Relaxed crystal structures

La3CdO (Imma), relaxed in r2SCAN+rVV10:
{"group": "Imma", "cell": {"a": 7.16, "b": 10.115, "c": 7.145}, "sites": [["La", "4e", 0, 0.25, 0.0156], ["La", "8g", 0.25, 0.5078, 0.25], ["Cd", "4e", 0, 0.25, 0.5002], ["O", "4a", 0, 0, 0]]}
